Relaxed structures from a DFT study of butanal adsorbed on β-Si3N4(0001) with 6.0 NH2 and 6.0 NH per nm²

They can include metastable forms and reference structures, such as a clean host or a free molecule. Learned potentials proposed many of the starting structures, and made any amorphous part.

A slab (C4H53N69OSi45), relaxed in r2SCAN+rVV10 with the first 60 atoms held:
172
Lattice="13.1581 0 0 -6.5791 11.3953 0 0 0 30" pbc="T T F"
H 10.907 0.976 5
H 6.859 1.361 5
H 1.971 1.461 5
H 4.328 4.775 5
H 0.28 5.159 5
H 8.55 5.26 5
H -2.251 8.573 5
H 6.859 8.957 5
H 1.971 9.058 5
H 4.546 1.866 5.36
H -0.657 2.727 5.36
H 9.268 3.005 5.359
H -2.033 5.664 5.36
H 5.922 6.525 5.36
H 2.689 6.803 5.359
H 4.546 9.463 5.36
H -0.657 10.323 5.36
H -3.89 10.602 5.359
N 8.772 0 6.197
Si 10.487 0.212 6.197
Si 7.731 1.379 6.197
Si 1.52 2.207 6.197
N -0.203 2.392 6.197
N 4.609 2.426 6.197
N 8.752 2.779 6.197
N 2.193 3.798 6.197
Si 3.908 4.011 6.197
Si 1.152 5.177 6.197
Si 8.099 6.006 6.197
N -1.97 6.225 6.197
N 6.376 6.191 6.197
N 2.173 6.577 6.197
N -4.386 7.597 6.197
Si -2.672 7.809 6.197
Si 7.731 8.975 6.197
Si 1.52 9.804 6.197
N -0.203 9.989 6.197
N 4.609 10.023 6.197
N -4.406 10.375 6.197
N 4.386 0 7.649
N 10.985 1.02 7.649
N 1.97 1.372 7.649
N 6.782 1.406 7.649
Si 5.059 1.591 7.649
Si -1.152 2.42 7.649
Si 9.251 3.586 7.649
N -2.193 3.799 7.649
N 4.406 4.818 7.649
N 0.203 5.205 7.649
N 8.549 5.171 7.649
Si -1.52 5.389 7.649
Si 5.427 6.218 7.649
Si 2.672 7.384 7.649
N 4.386 7.597 7.649
N -2.173 8.617 7.649
N 1.97 8.969 7.649
N 6.782 9.003 7.649
Si 5.059 9.188 7.649
Si -1.152 10.017 7.649
Si -3.908 11.183 7.649
N 8.773 0.001 9.129
Si 10.493 0.201 9.104
Si 7.738 1.39 9.102
Si 1.506 2.208 9.102
N -0.219 2.392 9.095
N 4.617 2.413 9.095
N 8.76 2.792 9.095
N 2.193 3.798 9.132
Si 3.914 3.999 9.102
Si 1.159 5.188 9.102
Si 8.085 6.006 9.102
N -1.961 6.211 9.096
N 6.36 6.191 9.095
N 2.182 6.589 9.095
N -4.386 7.597 9.132
Si -2.664 7.797 9.102
Si 7.738 8.987 9.101
Si 1.506 9.806 9.1
N -0.219 9.989 9.094
N 4.617 10.01 9.095
N -4.4 10.39 9.095
N 4.385 0.001 10.647
N 10.993 1.001 10.559
N 1.952 1.377 10.558
N 6.795 1.42 10.556
Si 5.077 1.587 10.557
Si -1.162 2.407 10.558
Si 9.247 3.6 10.558
N -2.192 3.798 10.649
N 4.412 4.802 10.557
N 0.217 5.218 10.558
N 8.532 5.174 10.557
Si -1.503 5.384 10.557
Si 5.416 6.208 10.556
Si 2.666 7.4 10.556
N -2.168 8.599 10.556
N 1.951 8.972 10.552
N 6.794 9.017 10.556
Si 5.074 9.185 10.557
Si -1.164 10.006 10.554
Si -3.912 11.2 10.556
N 4.386 7.598 10.652
N -0.156 2.422 11.939
N 4.564 2.452 11.939
N 8.752 2.726 11.94
N -2.014 6.25 11.94
N 6.425 6.222 11.937
N 2.174 6.524 11.938
N -0.161 10.018 11.936
N 4.56 10.048 11.942
N -4.401 10.32 11.938
Si 10.476 0.231 12.026
Si 7.724 1.362 12.021
Si 1.538 2.21 12.021
Si 3.9 4.024 12.018
Si 1.145 5.16 12.022
Si 8.119 6.005 12.02
Si -2.677 7.823 12.02
Si 7.73 8.956 12.012
Si 1.534 9.808 12.011
N 2.196 3.799 12.187
N -4.382 7.595 12.184
N 2.193 11.394 12.17
H 4.152 1.819 12.624
H 9.509 2.675 12.622
H -0.498 3.097 12.622
H -2.431 5.617 12.622
H 2.927 6.487 12.624
H 6.085 6.896 12.622
H 4.117 9.413 12.607
H -3.641 10.271 12.616
H -0.494 10.701 12.616
N 10.904 1.127 13.434
N 6.731 1.28 13.432
N 2.1 1.377 13.428
N 4.354 4.924 13.429
N 0.147 5.092 13.431
N 8.679 5.176 13.428
N -2.24 8.726 13.428
N 6.719 8.9 13.421
N 2.084 8.977 13.423
H 5.342 5.111 13.536
H 6.064 9.667 13.498
H 1.792 0.423 13.557
H 11.877 1.358 13.571
H 6.07 2.026 13.588
H 8.378 4.221 13.564
H -0.523 5.836 13.569
H 1.726 8.042 13.564
H -1.262 8.944 13.556
H 10.461 0.817 14.29
H 7.231 1.04 14.278
H 2.031 1.908 14.284
H 3.962 4.551 14.284
H 0.636 4.867 14.286
H 8.624 5.71 14.284
H -2.662 8.395 14.284
H 7.238 8.771 14.28
H 2.009 9.537 14.263
H 4.259 7.982 14.934
H 2.606 6.141 15.323
H 5.208 10.26 15.487
C 4.209 9.87 15.782
O 3.279 10.635 15.906
C 4.129 8.388 15.951
H 1.997 8.411 16.155
C 2.665 6.378 16.389
H 5.023 8.055 16.494
C 2.846 7.876 16.586
H 3.505 5.816 16.806
H 1.752 6.021 16.87
H 2.846 8.126 17.651

A slab (C4H53N69OSi45), relaxed in r2SCAN+rVV10 with the first 60 atoms held:
172
Lattice="13.1581 0 0 -6.5791 11.3953 0 0 0 30" pbc="T T F"
H 10.907 0.976 5
H 6.859 1.361 5
H 1.971 1.461 5
H 4.328 4.775 5
H 0.28 5.159 5
H 8.55 5.26 5
H -2.251 8.573 5
H 6.859 8.957 5
H 1.971 9.058 5
H 4.546 1.866 5.36
H -0.657 2.727 5.36
H 9.268 3.005 5.359
H -2.033 5.664 5.36
H 5.922 6.525 5.36
H 2.689 6.803 5.359
H 4.546 9.463 5.36
H -0.657 10.323 5.36
H -3.89 10.602 5.359
N 8.772 0 6.197
Si 10.487 0.212 6.197
Si 7.731 1.379 6.197
Si 1.52 2.207 6.197
N -0.203 2.392 6.197
N 4.609 2.426 6.197
N 8.752 2.779 6.197
N 2.193 3.798 6.197
Si 3.908 4.011 6.197
Si 1.152 5.177 6.197
Si 8.099 6.006 6.197
N -1.97 6.225 6.197
N 6.376 6.191 6.197
N 2.173 6.577 6.197
N -4.386 7.597 6.197
Si -2.672 7.809 6.197
Si 7.731 8.975 6.197
Si 1.52 9.804 6.197
N -0.203 9.989 6.197
N 4.609 10.023 6.197
N -4.406 10.375 6.197
N 4.386 0 7.649
N 10.985 1.02 7.649
N 1.97 1.372 7.649
N 6.782 1.406 7.649
Si 5.059 1.591 7.649
Si -1.152 2.42 7.649
Si 9.251 3.586 7.649
N -2.193 3.799 7.649
N 4.406 4.818 7.649
N 0.203 5.205 7.649
N 8.549 5.171 7.649
Si -1.52 5.389 7.649
Si 5.427 6.218 7.649
Si 2.672 7.384 7.649
N 4.386 7.597 7.649
N -2.173 8.617 7.649
N 1.97 8.969 7.649
N 6.782 9.003 7.649
Si 5.059 9.188 7.649
Si -1.152 10.017 7.649
Si -3.908 11.183 7.649
N 8.772 0.001 9.132
Si 10.493 0.2 9.102
Si 7.738 1.391 9.102
Si 1.506 2.208 9.101
N -0.219 2.391 9.095
N 4.616 2.413 9.095
N 8.759 2.792 9.095
N 2.193 3.798 9.132
Si 3.914 3.999 9.102
Si 1.159 5.189 9.102
Si 8.085 6.006 9.102
N -1.962 6.211 9.094
N 6.36 6.19 9.095
N 2.181 6.591 9.095
N -4.387 7.597 9.129
Si -2.666 7.797 9.1
Si 7.737 8.987 9.104
Si 1.506 9.805 9.102
N -0.219 9.99 9.095
N 4.617 10.01 9.095
N -4.399 10.389 9.095
N 10.99 1.002 10.558
N 1.952 1.376 10.556
N 6.793 1.42 10.557
Si 5.073 1.587 10.556
Si -1.165 2.408 10.556
Si 9.245 3.603 10.556
N 10.964 3.797 10.647
N 4.411 4.802 10.557
N 0.216 5.218 10.556
N 8.531 5.175 10.556
Si -1.505 5.384 10.554
Si 5.417 6.208 10.558
Si 2.668 7.402 10.557
N 4.386 7.598 10.65
N -2.167 8.599 10.552
N 1.952 8.975 10.558
N 6.795 9.02 10.559
Si 5.076 9.185 10.558
Si -1.163 10.004 10.556
Si -3.913 11.197 10.557
N 4.385 -0.001 10.652
N -0.158 2.424 11.938
N 4.558 2.453 11.937
N 8.752 2.727 11.939
N -2.017 6.247 11.936
N 6.422 6.216 11.94
N 2.173 6.527 11.939
N -0.158 10.017 11.938
N 4.56 10.05 11.939
N -4.402 10.32 11.943
Si 10.475 0.228 12.021
Si 7.723 1.365 12.018
Si 1.537 2.216 12.012
Si 3.898 4.029 12.02
Si 1.143 5.165 12.02
Si 8.117 6.008 12.021
Si -2.682 7.819 12.011
Si 7.72 8.956 12.026
Si 1.537 9.807 12.021
N 8.77 0.002 12.187
N 2.192 3.803 12.184
N -4.385 7.597 12.17
H 4.143 1.822 12.622
H 9.507 2.687 12.623
H -0.496 3.107 12.616
H -2.441 5.617 12.616
H 2.93 6.482 12.621
H 6.087 6.897 12.622
H 4.146 9.416 12.622
H -3.631 10.254 12.607
H -0.502 10.687 12.624
N 10.916 1.131 13.428
N 6.717 1.308 13.429
N 2.091 1.369 13.421
N 4.337 4.928 13.428
N 0.142 5.093 13.427
N 8.685 5.19 13.432
N -2.236 8.71 13.423
N 6.73 8.879 13.434
N 2.095 8.976 13.431
H 1.756 0.416 13.496
H 6.061 2.07 13.537
H 11.895 1.341 13.556
H 8.369 4.244 13.589
H 5.314 5.144 13.564
H -0.535 5.831 13.556
H 1.786 8.025 13.569
H -1.247 8.869 13.561
H 6.044 9.606 13.573
H 10.49 0.804 14.284
H 7.236 1.156 14.284
H 1.941 1.881 14.281
H 3.902 4.613 14.284
H 0.639 4.892 14.284
H 8.643 5.743 14.277
H -2.679 8.36 14.263
H 7.22 8.646 14.29
H 2.045 9.512 14.286
H -2.469 11.086 14.938
H -0.043 10.597 15.344
H -4.914 10.75 15.47
C -4.075 10.086 15.776
O -4.269 8.898 15.906
C -2.757 10.766 15.952
H -1.695 8.917 16.154
C -0.286 10.525 16.407
H 3.654 0.309 16.497
C -1.67 9.917 16.59
H 6.345 0.138 16.827
H 0.481 9.92 16.894
H -1.893 9.783 17.653

A slab (C4H53N69OSi45), relaxed in r2SCAN+rVV10 with the first 60 atoms held:
172
Lattice="13.1581 0 0 -6.5791 11.3953 0 0 0 30" pbc="T T F"
H 10.907 0.976 5
H 6.859 1.361 5
H 1.971 1.461 5
H 4.328 4.775 5
H 0.28 5.159 5
H 8.55 5.26 5
H -2.251 8.573 5
H 6.859 8.957 5
H 1.971 9.058 5
H 4.546 1.866 5.36
H -0.657 2.727 5.36
H 9.268 3.005 5.359
H -2.033 5.664 5.36
H 5.922 6.525 5.36
H 2.689 6.803 5.359
H 4.546 9.463 5.36
H -0.657 10.323 5.36
H -3.89 10.602 5.359
N 8.772 0 6.197
Si 10.487 0.212 6.197
Si 7.731 1.379 6.197
Si 1.52 2.207 6.197
N -0.203 2.392 6.197
N 4.609 2.426 6.197
N 8.752 2.779 6.197
N 2.193 3.798 6.197
Si 3.908 4.011 6.197
Si 1.152 5.177 6.197
Si 8.099 6.006 6.197
N -1.97 6.225 6.197
N 6.376 6.191 6.197
N 2.173 6.577 6.197
N -4.386 7.597 6.197
Si -2.672 7.809 6.197
Si 7.731 8.975 6.197
Si 1.52 9.804 6.197
N -0.203 9.989 6.197
N 4.609 10.023 6.197
N -4.406 10.375 6.197
N 4.386 0 7.649
N 10.985 1.02 7.649
N 1.97 1.372 7.649
N 6.782 1.406 7.649
Si 5.059 1.591 7.649
Si -1.152 2.42 7.649
Si 9.251 3.586 7.649
N -2.193 3.799 7.649
N 4.406 4.818 7.649
N 0.203 5.205 7.649
N 8.549 5.171 7.649
Si -1.52 5.389 7.649
Si 5.427 6.218 7.649
Si 2.672 7.384 7.649
N 4.386 7.597 7.649
N -2.173 8.617 7.649
N 1.97 8.969 7.649
N 6.782 9.003 7.649
Si 5.059 9.188 7.649
Si -1.152 10.017 7.649
Si -3.908 11.183 7.649
N 8.771 -0.001 9.132
Si 10.493 0.2 9.102
Si 7.738 1.391 9.102
Si 1.506 2.208 9.102
N -0.219 2.393 9.095
N 4.616 2.413 9.094
N 8.76 2.792 9.095
N 2.192 3.799 9.132
Si 3.913 3.998 9.1
Si 1.158 5.189 9.103
Si 8.086 6.007 9.103
N -1.961 6.211 9.096
N 6.36 6.19 9.095
N 2.181 6.591 9.096
N -4.386 7.597 9.129
Si -2.665 7.797 9.102
Si 7.738 8.987 9.102
Si 1.505 9.805 9.101
N -0.22 9.987 9.096
N 4.617 10.01 9.095
N -4.399 10.389 9.094
N 10.987 1.006 10.555
N 1.952 1.377 10.556
N 6.794 1.42 10.556
Si 5.074 1.583 10.553
Si -1.164 2.41 10.556
Si 9.246 3.602 10.556
N -2.193 3.8 10.65
N 4.409 4.802 10.555
N 0.217 5.221 10.56
N 8.531 5.174 10.557
Si -1.505 5.388 10.56
Si 5.416 6.208 10.556
Si 2.668 7.401 10.557
N -2.17 8.597 10.558
N 1.951 8.973 10.557
N 6.796 9.018 10.555
Si 5.079 9.186 10.557
Si -1.166 10.002 10.557
Si -3.914 11.197 10.556
N -2.195 11.393 10.647
N 4.387 7.598 10.654
N -0.158 2.419 11.938
N 4.558 2.446 11.934
N 8.753 2.726 11.938
N 6.419 6.214 11.938
N -2.018 6.252 11.943
N 2.178 6.522 11.941
N -0.159 10.017 11.939
N 4.558 10.057 11.932
N -4.411 10.325 11.937
Si 10.473 0.233 12.018
Si 7.72 1.366 12.02
Si 1.536 2.207 12.02
Si 3.897 4.019 12.011
Si 1.145 5.16 12.023
Si 8.115 6.005 12.022
Si -2.688 7.824 12.022
Si 7.722 8.961 12.025
Si 1.535 9.811 12.015
N 8.769 0.003 12.185
N 2.193 3.797 12.186
N 8.766 7.595 12.178
H 4.138 1.813 12.615
H 9.506 2.686 12.624
H -0.502 3.091 12.622
H -2.435 5.621 12.627
H 2.937 6.474 12.619
H 6.081 6.891 12.62
H 4.16 9.427 12.626
H -3.66 10.286 12.626
H -0.502 10.692 12.621
N 10.914 1.131 13.428
N 6.719 1.297 13.428
N 2.097 1.378 13.429
N 4.362 4.9 13.43
N 0.15 5.093 13.433
N 8.667 5.177 13.436
N -2.254 8.729 13.428
N 6.724 8.905 13.42
N 2.084 8.972 13.432
H 8.35 4.224 13.55
H 5.354 5.077 13.533
H 1.731 8.03 13.542
H 1.786 0.428 13.572
H 11.894 1.33 13.568
H 6.048 2.041 13.556
H -0.528 5.826 13.581
H -1.277 8.931 13.579
H 6.08 9.656 13.607
H 10.472 0.819 14.281
H 7.219 1.101 14.284
H 2.046 1.916 14.283
H 3.991 4.486 14.276
H 0.621 4.831 14.286
H 8.522 5.705 14.287
H 4.546 7.703 14.281
H -2.713 8.434 14.278
H 7.06 8.45 14.257
H 1.946 9.509 14.279
C 4.66 7.171 15.246
H 2.657 6.509 15.279
O 5.757 6.872 15.663
C 3.377 6.932 15.991
H 2.985 7.933 16.22
H 2.981 4.186 16.341
H 4.725 4.497 16.421
C 3.78 4.618 16.953
C 3.506 6.087 17.249
H 2.587 6.179 17.834
H 3.839 4.033 17.871
H 4.316 6.491 17.862

A slab (C4H53N69OSi45), relaxed in r2SCAN+rVV10 with the first 60 atoms held:
172
Lattice="13.1581 0 0 -6.5791 11.3953 0 0 0 30" pbc="T T F"
H 10.907 0.976 5
H 6.859 1.361 5
H 1.971 1.461 5
H 4.328 4.775 5
H 0.28 5.159 5
H 8.55 5.26 5
H -2.251 8.573 5
H 6.859 8.957 5
H 1.971 9.058 5
H 4.546 1.866 5.36
H -0.657 2.727 5.36
H 9.268 3.005 5.359
H -2.033 5.664 5.36
H 5.922 6.525 5.36
H 2.689 6.803 5.359
H 4.546 9.463 5.36
H -0.657 10.323 5.36
H -3.89 10.602 5.359
N 8.772 0 6.197
Si 10.487 0.212 6.197
Si 7.731 1.379 6.197
Si 1.52 2.207 6.197
N -0.203 2.392 6.197
N 4.609 2.426 6.197
N 8.752 2.779 6.197
N 2.193 3.798 6.197
Si 3.908 4.011 6.197
Si 1.152 5.177 6.197
Si 8.099 6.006 6.197
N -1.97 6.225 6.197
N 6.376 6.191 6.197
N 2.173 6.577 6.197
N -4.386 7.597 6.197
Si -2.672 7.809 6.197
Si 7.731 8.975 6.197
Si 1.52 9.804 6.197
N -0.203 9.989 6.197
N 4.609 10.023 6.197
N -4.406 10.375 6.197
N 4.386 0 7.649
N 10.985 1.02 7.649
N 1.97 1.372 7.649
N 6.782 1.406 7.649
Si 5.059 1.591 7.649
Si -1.152 2.42 7.649
Si 9.251 3.586 7.649
N -2.193 3.799 7.649
N 4.406 4.818 7.649
N 0.203 5.205 7.649
N 8.549 5.171 7.649
Si -1.52 5.389 7.649
Si 5.427 6.218 7.649
Si 2.672 7.384 7.649
N 4.386 7.597 7.649
N -2.173 8.617 7.649
N 1.97 8.969 7.649
N 6.782 9.003 7.649
Si 5.059 9.188 7.649
Si -1.152 10.017 7.649
Si -3.908 11.183 7.649
N 8.772 0 9.132
Si 10.493 0.2 9.101
Si 7.737 1.39 9.102
Si 1.506 2.207 9.103
N -0.219 2.391 9.095
N 4.617 2.413 9.095
N 8.76 2.792 9.095
N 2.193 3.798 9.129
Si 3.914 3.999 9.103
Si 1.16 5.188 9.1
Si 8.085 6.006 9.102
N -1.964 6.211 9.094
N 6.361 6.189 9.095
N 2.182 6.59 9.094
N -4.387 7.597 9.132
Si -2.666 7.797 9.102
Si 7.738 8.988 9.102
Si 1.505 9.804 9.102
N -0.22 9.989 9.095
N 4.618 10.01 9.095
N -4.399 10.389 9.095
N 4.385 0.001 10.65
N 10.99 1.002 10.556
N 1.949 1.375 10.559
N 6.794 1.419 10.557
Si 5.073 1.588 10.558
Si -1.161 2.408 10.557
Si 9.247 3.601 10.557
N 4.411 4.8 10.556
N 0.215 5.219 10.552
N 8.533 5.174 10.557
Si -1.504 5.386 10.555
Si 5.417 6.204 10.558
Si 2.669 7.4 10.555
N 4.388 7.595 10.648
N -2.17 8.6 10.556
N 1.952 8.972 10.556
N 6.795 9.017 10.558
Si 5.076 9.182 10.556
Si -1.165 10.005 10.556
Si -3.914 11.199 10.558
N -2.192 3.798 10.652
N -0.158 2.422 11.943
N 4.563 2.454 11.94
N 8.753 2.722 11.938
N 6.423 6.213 11.941
N -2.019 6.252 11.935
N 2.177 6.526 11.936
N -0.161 10.014 11.939
N 4.557 10.045 11.937
N -4.406 10.321 11.94
Si 10.469 0.221 12.01
Si 7.72 1.362 12.02
Si 1.541 2.209 12.025
Si 3.895 4.026 12.021
Si 1.147 5.164 12.013
Si 8.118 6.006 12.02
Si -2.682 7.824 12.02
Si 7.723 8.959 12.021
Si 1.533 9.802 12.019
N 2.191 3.801 12.171
N -4.387 7.596 12.186
N 2.188 11.393 12.183
H 4.142 1.824 12.622
H 9.506 2.679 12.623
H -0.483 3.129 12.604
H -2.423 5.62 12.625
H 2.934 6.474 12.617
H 6.08 6.886 12.626
H 4.133 9.411 12.615
H -3.651 10.28 12.624
H -0.5 10.691 12.621
N 10.928 1.123 13.419
N 6.721 1.291 13.428
N 2.104 1.393 13.436
N 4.32 4.927 13.432
N 0.145 5.104 13.418
N 8.679 5.17 13.433
N -2.241 8.721 13.43
N 6.72 8.888 13.427
N 2.097 8.972 13.427
H 11.92 1.309 13.489
H -0.499 5.873 13.547
H 1.814 0.438 13.582
H 6.047 2.03 13.565
H 8.34 4.226 13.558
H 5.297 5.124 13.592
H 1.795 8.017 13.557
H -1.262 8.927 13.565
H 6.046 9.63 13.554
H 10.564 0.733 14.279
H 7.211 1.07 14.283
H 2.063 1.94 14.287
H 3.857 4.62 14.277
H 0.648 4.888 14.269
H 8.573 5.709 14.282
H -2.674 8.399 14.284
H 7.214 8.686 14.285
H 2.021 9.503 14.284
H -1.909 3.529 14.861
H -0.241 1.726 15.446
C -0.185 2.797 15.742
O 0.897 3.32 15.89
C -1.506 3.484 15.884
H -0.708 5.467 16.03
H 10.976 2.801 16.416
H -2.422 5.351 16.371
C -1.461 4.857 16.534
C -1.152 4.79 18.025
H -0.18 4.325 18.2
H -1.13 5.785 18.47
H -1.907 4.204 18.555

A slab (C4H53N69OSi45), relaxed in r2SCAN+rVV10 with the first 60 atoms held:
172
Lattice="13.1581 0 0 -6.5791 11.3953 0 0 0 30" pbc="T T F"
H 10.907 0.976 5
H 6.859 1.361 5
H 1.971 1.461 5
H 4.328 4.775 5
H 0.28 5.159 5
H 8.55 5.26 5
H -2.251 8.573 5
H 6.859 8.957 5
H 1.971 9.058 5
H 4.546 1.866 5.36
H -0.657 2.727 5.36
H 9.268 3.005 5.359
H -2.033 5.664 5.36
H 5.922 6.525 5.36
H 2.689 6.803 5.359
H 4.546 9.463 5.36
H -0.657 10.323 5.36
H -3.89 10.602 5.359
N 8.772 0 6.197
Si 10.487 0.212 6.197
Si 7.731 1.379 6.197
Si 1.52 2.207 6.197
N -0.203 2.392 6.197
N 4.609 2.426 6.197
N 8.752 2.779 6.197
N 2.193 3.798 6.197
Si 3.908 4.011 6.197
Si 1.152 5.177 6.197
Si 8.099 6.006 6.197
N -1.97 6.225 6.197
N 6.376 6.191 6.197
N 2.173 6.577 6.197
N -4.386 7.597 6.197
Si -2.672 7.809 6.197
Si 7.731 8.975 6.197
Si 1.52 9.804 6.197
N -0.203 9.989 6.197
N 4.609 10.023 6.197
N -4.406 10.375 6.197
N 4.386 0 7.649
N 10.985 1.02 7.649
N 1.97 1.372 7.649
N 6.782 1.406 7.649
Si 5.059 1.591 7.649
Si -1.152 2.42 7.649
Si 9.251 3.586 7.649
N -2.193 3.799 7.649
N 4.406 4.818 7.649
N 0.203 5.205 7.649
N 8.549 5.171 7.649
Si -1.52 5.389 7.649
Si 5.427 6.218 7.649
Si 2.672 7.384 7.649
N 4.386 7.597 7.649
N -2.173 8.617 7.649
N 1.97 8.969 7.649
N 6.782 9.003 7.649
Si 5.059 9.188 7.649
Si -1.152 10.017 7.649
Si -3.908 11.183 7.649
N 8.771 0.001 9.131
Si 10.493 0.2 9.102
Si 7.737 1.391 9.102
Si 1.504 2.206 9.102
N -0.22 2.389 9.095
N 4.617 2.414 9.097
N 8.759 2.792 9.094
N 2.191 3.796 9.127
Si 3.91 3.999 9.098
Si 1.158 5.187 9.1
Si 8.087 6.008 9.1
N -1.961 6.214 9.092
N 6.361 6.187 9.096
N 2.181 6.589 9.097
N -4.386 7.599 9.129
Si -2.665 7.799 9.101
Si 7.738 8.987 9.103
Si 1.507 9.805 9.103
N -0.219 9.991 9.096
N 4.617 10.008 9.096
N -4.399 10.39 9.096
N 0.212 5.208 10.55
N 8.548 5.18 10.547
N 10.989 1.003 10.556
N 1.95 1.374 10.557
N 6.793 1.421 10.558
Si 5.074 1.591 10.562
Si -1.165 2.408 10.556
Si 9.247 3.603 10.553
N -2.193 3.798 10.647
N 4.398 4.808 10.551
Si -1.506 5.385 10.552
Si 5.421 6.204 10.56
Si 2.669 7.399 10.559
N -2.168 8.604 10.554
N 1.959 8.976 10.557
N 6.795 9.012 10.557
Si 5.076 9.181 10.559
Si -1.163 10.008 10.557
Si -3.914 11.195 10.56
N 4.385 0.004 10.657
N 4.388 7.594 10.657
N -0.165 2.415 11.942
N 4.559 2.463 11.947
N 8.753 2.727 11.935
N 6.44 6.185 11.924
N -2.01 6.253 11.935
N 2.151 6.527 11.931
N -0.156 10.014 11.939
N 4.57 10.053 11.94
N -4.411 10.316 11.941
Si 10.477 0.228 12.019
Si 7.726 1.364 12.018
Si 1.529 2.206 12.017
Si 3.877 4.026 11.993
Si 1.131 5.163 12.015
Si 8.129 6.002 12.014
Si -2.677 7.825 12.017
Si 7.718 8.947 12.023
Si 1.539 9.804 12.021
N 8.773 0 12.182
N 2.182 3.797 12.167
N -4.38 7.595 12.182
H 4.129 1.829 12.621
H 9.508 2.688 12.619
H -0.5 3.095 12.624
H -2.44 5.62 12.61
H 4.162 9.42 12.627
H -3.651 10.267 12.619
H -0.497 10.687 12.624
H 2.779 6.616 12.726
H 6.024 6.673 12.708
O 4.382 4.873 13.323
N 10.912 1.129 13.43
N 6.723 1.3 13.425
N 2.099 1.381 13.427
N 0.136 5.09 13.428
N 8.727 5.178 13.412
N -2.238 8.726 13.427
N 6.725 8.89 13.443
N 2.104 8.997 13.441
H 1.8 0.423 13.548
H 6.067 2.058 13.549
H -0.538 5.837 13.528
H 11.89 1.337 13.571
H 8.394 4.238 13.575
H -1.257 8.924 13.563
H 6.089 9.665 13.575
H 1.801 8.059 13.657
H 10.47 0.815 14.282
H 7.214 1.09 14.283
H 2.004 1.907 14.285
H 0.671 4.978 14.279
H 8.696 5.728 14.259
H -2.67 8.398 14.279
H 7.252 8.707 14.287
H 2.104 9.577 14.268
H 2.884 4.208 14.578
C 3.79 4.833 14.594
H 6.435 5.25 14.71
H 4.152 6.822 14.826
N 3.351 6.198 14.889
H 4.998 3.207 15.251
C 4.78 4.228 15.589
C 6.078 5.012 15.716
H 2.999 6.258 15.839
H 7.411 3.321 15.938
H 5.888 5.966 16.221
C 7.151 4.24 16.471
H 4.289 4.133 16.565
H 8.067 4.824 16.586
H 6.811 3.958 17.471
